Relaxed structures: C2/c LaNbO4(110) on P3221 SiO2(10-11)

2 cells of LaNbO4(110) on 2 of SiO2(10-11), with [1-12] along [2-1-1-3]; the film is strained by +4.9% and −3.9% in the plane and +0.2% along its normal. The learned potential PET-MAD placed the film on the substrate, for up to three pairs of terminations. DFT then relaxed up to 6 Å on each side of the interface, with the rest of the substrate held and the rest of the film rigid, and the same atoms of each slab alone.

The interface (16 La, 16 Nb, 136 O and 36 Si atoms), relaxed in r2SCAN+rVV10:
204
Lattice="2.437 6.8404 0 -9.748 0 0 0 0 51.84" pbc="T T F"
O -6.531 0.142 6.526
O -1.657 0.142 6.526
O -6.568 5.485 6.673
O -1.694 5.485 6.673
Si -2.732 6.693 7.136
Si 2.142 6.693 7.136
O -8.046 3.316 7.258
O -3.172 3.316 7.258
Si -6.868 4.304 7.716
Si -1.994 4.304 7.716
O -9.238 1.047 7.87
O -4.364 1.047 7.87
Si -4.204 2.579 8.264
Si 0.67 2.579 8.264
O -5.615 3.442 8.28
O -0.741 3.442 8.28
O -7.765 5.482 8.715
O -2.891 5.482 8.715
O -8.293 2.608 9.713
O -3.419 2.608 9.713
O -6.335 0.697 10.084
O -1.461 0.697 10.084
Si -3.702 5.924 10.105
Si 1.172 5.924 10.105
O -5.158 5.261 10.306
O -0.284 5.261 10.306
Si -7.229 1.904 10.723
Si -2.355 1.904 10.723
O -6.204 3.045 11.302
O -1.33 3.045 11.302
O -7.618 5.372 11.281
O -2.744 5.372 11.281
Si -6.179 4.657 11.428
Si -1.305 4.657 11.428
O -8.073 1.264 11.938
O -3.199 1.264 11.938
O -5.636 5.041 12.897
O -0.762 5.041 12.897
Si -8.616 1.648 13.407
Si -3.742 1.648 13.407
O -3.767 3.26 13.533
O 1.107 3.26 13.533
O -5.219 1.033 13.602
O -0.345 1.033 13.602
Si -4.701 4.455 14.078
Si 0.173 4.455 14.078
O -7.656 1.036 14.555
O -2.782 1.036 14.555
O -3.767 5.65 14.623
O 1.107 5.65 14.623
Si -6.179 0.421 14.75
Si -1.305 0.421 14.75
O -5.636 3.869 15.26
O -0.762 3.869 15.26
O -5.636 0.805 16.218
O -0.762 0.805 16.218
Si -6.179 4.253 16.728
Si -1.305 4.253 16.728
O -7.656 3.638 16.923
O -2.782 3.638 16.923
O -6.204 5.864 16.855
O -1.33 5.864 16.855
Si -9.575 0.219 17.4
Si -4.701 0.219 17.4
O -8.641 1.414 17.945
O -3.767 1.414 17.945
O -5.219 3.641 17.877
O -0.345 3.641 17.877
Si -8.616 3.026 18.072
Si -3.742 3.026 18.072
O -3.199 6.474 18.582
O 1.675 6.474 18.582
O -8.073 3.41 19.54
O -3.199 3.41 19.54
Si -6.135 0.016 20.067
Si -1.271 0.029 20.068
O -6.154 1.631 20.14
O -1.312 1.645 20.18
O -5.166 6.238 20.284
O -0.3 6.279 20.374
Si -7.105 2.81 20.686
Si -2.237 2.851 20.706
O -6.171 4.004 21.218
O -2.741 6.268 21.233
O 2.148 6.269 21.192
O -1.307 4.036 21.264
Si -6.149 5.609 21.403
Si -1.278 5.638 21.494
O -8.037 2.179 21.844
O -3.209 2.317 21.894
O -5.668 5.917 22.899
O -0.823 5.923 23.025
Si -8.645 2.637 23.263
Si -3.741 2.712 23.343
O 1.168 4.258 23.315
O -0.404 2.037 23.389
O -5.26 2.261 23.58
O -3.667 4.288 23.715
Si 0.225 5.319 24.125
Si -4.683 5.533 24.124
O -3.684 6.787 24.302
O -7.755 2.001 24.454
O -2.795 2.007 24.495
Si -1.249 1.457 24.647
O 1.134 6.631 24.603
Si -6.226 1.508 24.651
O -0.347 4.523 25.392
O -5.469 5.142 25.454
O -0.6 1.806 26.059
O -5.726 1.805 26.15
La -3.787 3.408 26.591
La -7.147 6.434 26.814
O -3.124 5.686 26.871
O -7.623 4.005 27.113
Nb -0.018 3.963 27.37
Nb -5.801 0.373 27.706
O -3.86 1.143 27.727
O 0.174 5.743 27.659
O -7.704 0.608 27.834
O -1.755 3.656 27.955
O -4.997 3.882 28.455
O -0.855 0.859 28.687
Nb -6.829 3.77 28.864
Nb -2.63 0.547 29.086
O 0.743 3.362 29.132
O -3.142 6.738 29.509
O -7.026 5.374 29.732
O -6.743 2.389 30.122
La -8.734 1.011 30.189
O -3.097 1.973 30.195
La -2.702 4.403 30.209
O -0.621 5.947 30.225
La -5.057 1.338 31.535
La 0.982 4.776 31.545
O -0.972 0.513 31.616
O -4.628 3.934 31.616
O -7.401 0.166 32.017
O -1.309 3.586 32.017
O -8.759 2.409 32.347
O -2.667 5.829 32.347
Nb -1.341 1.852 32.842
Nb -4.996 5.272 32.842
O -3.146 1.521 33.104
O -6.802 4.941 33.104
O -6.028 2.074 33.629
O 0.064 5.494 33.629
Nb -7.838 1.753 33.889
Nb -1.745 5.173 33.889
O -0.423 1.194 34.385
O -4.079 4.614 34.385
O -7.873 0.019 34.716
O -1.781 3.439 34.716
O -8.208 3.09 35.115
O -2.115 6.51 35.115
La -4.094 2.239 35.207
La 1.998 5.659 35.207
La -0.373 2.623 36.524
La -4.028 6.043 36.524
O -6.01 1.773 36.614
O 0.083 5.193 36.614
O -2.691 1.425 37.015
O -6.346 4.846 37.015
O -0.393 0.248 37.345
O -4.048 3.668 37.345
Nb -6.378 3.111 37.84
Nb -0.286 6.531 37.84
O -8.184 2.781 38.102
O -2.091 6.201 38.102
O -1.317 3.333 38.627
O -4.973 6.754 38.627
Nb -3.127 3.012 38.887
Nb -6.783 6.432 38.887
O -5.46 2.454 39.383
O 0.632 5.874 39.383
O -3.163 1.278 39.714
O -6.818 4.699 39.714
O 0.158 0.929 40.113
O -3.497 4.349 40.113
La -5.476 0.078 40.205
La 0.616 3.498 40.205
La -1.787 0.448 41.509
La -5.443 3.868 41.509
O -1.274 3.021 41.643
O -4.93 6.441 41.643
O -7.6 2.607 41.802
O -1.508 6.027 41.802
O -5.401 1.496 42.565
O 0.691 4.916 42.565
Nb -7.71 0.974 42.82
Nb -1.618 4.394 42.82
O 0.163 0.754 43.019
O -3.493 4.175 43.019
O -2.573 1.085 43.725
O -6.229 4.505 43.725
Nb -4.41 1.026 44.116
Nb -8.065 4.446 44.116
O -7.178 0.252 44.466
O -1.085 3.673 44.466
O -8.332 2.692 44.679
O -2.239 6.112 44.679
La -0.598 1.459 44.991
La -4.253 4.88 44.991
O -4.509 2.377 45.345
O 1.584 5.798 45.345

The strained slab of C2/c LaNbO4(110) alone (16 La, 16 Nb and 64 O atoms), relaxed in r2SCAN+rVV10:
96
Lattice="2.437 6.8404 0 -9.748 0 0 0 0 33.6" pbc="T T F"
O 0.002 2.456 7.237
O -3.635 5.947 7.441
La 2.38 6.809 7.71
La -4.134 3.56 7.774
O 0.347 5.478 7.895
O -6.594 4.697 8.116
O -6.088 2.256 8.199
O -3.822 1.014 8.396
Nb -0.156 3.788 8.473
Nb -6.048 0.442 8.705
O -1.989 3.778 8.909
O -7.915 0.38 9.078
O -1.041 0.802 9.592
Nb -2.87 0.466 9.92
O 0.974 3.338 9.938
Nb -6.595 3.864 9.86
O -4.685 4.008 9.861
O -2.86 6.734 10.37
O -0.493 5.636 10.828
O -6.688 2.329 11.026
O -6.963 5.306 10.962
O -3.183 1.81 11.129
La -8.791 0.995 11.207
La -2.713 4.39 11.229
La -5.13 1.378 12.531
La 0.993 4.798 12.536
O -0.989 0.514 12.628
O -4.644 3.934 12.628
O -7.418 0.166 13.029
O -1.325 3.586 13.029
O -8.775 2.409 13.359
O -2.683 5.83 13.359
Nb -1.357 1.852 13.854
Nb -5.013 5.272 13.854
O -3.162 1.522 14.116
O -6.818 4.942 14.116
O -6.044 2.074 14.641
O 0.048 5.494 14.641
Nb -7.854 1.753 14.901
Nb -1.761 5.173 14.901
O -0.439 1.194 15.397
O -4.095 4.615 15.397
O -7.889 0.019 15.728
O -1.797 3.439 15.728
O -8.224 3.09 16.128
O -2.131 6.51 16.128
La -4.111 2.239 16.219
La 1.982 5.659 16.219
La -0.389 2.623 17.536
La -4.044 6.043 17.536
O -6.026 1.773 17.626
O 0.066 5.193 17.626
O -2.707 1.426 18.027
O -6.362 4.846 18.027
O -0.409 0.249 18.357
O -4.065 3.669 18.357
Nb -6.395 3.111 18.852
Nb -0.302 6.532 18.852
O -8.2 2.781 19.114
O -2.107 6.201 19.114
O -1.334 3.334 19.639
O -4.989 6.754 19.639
Nb -3.143 3.012 19.899
Nb -6.799 6.433 19.899
O -5.477 2.454 20.395
O 0.616 5.874 20.395
O -3.179 1.279 20.726
O -6.834 4.699 20.726
O 0.142 0.929 21.125
O -3.513 4.35 21.125
La -5.492 0.079 21.217
La 0.6 3.499 21.217
La -1.804 0.448 22.521
La -5.459 3.868 22.521
O -1.291 3.021 22.655
O -4.946 6.441 22.655
O -7.616 2.608 22.814
O -1.524 6.028 22.814
O -5.417 1.496 23.577
O 0.675 4.916 23.577
Nb -7.727 0.974 23.832
Nb -1.634 4.394 23.832
O 0.146 0.755 24.031
O -3.509 4.175 24.031
O -2.589 1.085 24.737
O -6.245 4.505 24.737
Nb -4.426 1.026 25.128
Nb -8.082 4.447 25.128
O -7.194 0.253 25.478
O -1.101 3.673 25.478
O -8.348 2.692 25.691
O -2.255 6.112 25.691
La -0.614 1.46 26.003
La -4.269 4.88 26.003
O -4.525 2.378 26.357
O 1.567 5.798 26.357
